Relaxed crystal structures

CaSn4Te5 (Immm), relaxed in r2SCAN+rVV10:
{"group": "Immm", "cell": {"a": 4.485, "b": 6.333, "c": 22.479}, "sites": [["Ca", "2a", 0, 0, 0], ["Sn", "4i", 0, 0, 0.2008], ["Sn", "4i", 0, 0, 0.3998], ["Te", "2d", 0.5, 0, 0.5], ["Te", "4j", 0.5, 0, 0.1003], ["Te", "4j", 0.5, 0, 0.3005]]}

Ba2SnTe3 (Pnma), relaxed in r2SCAN+rVV10:
{"group": "Pnma", "cell": {"a": 9.836, "b": 8.176, "c": 11.587}, "sites": [["Ba", "4c", 0.6523, 0.25, 0.3659], ["Ba", "4c", 0.9383, 0.25, 0.6845], ["Sn", "4c", 0.2628, 0.25, 0.5066], ["Te", "4c", 1.0012, 0.25, 0.4013], ["Te", "8d", 0.3529, 0.9845, 0.3667]]}
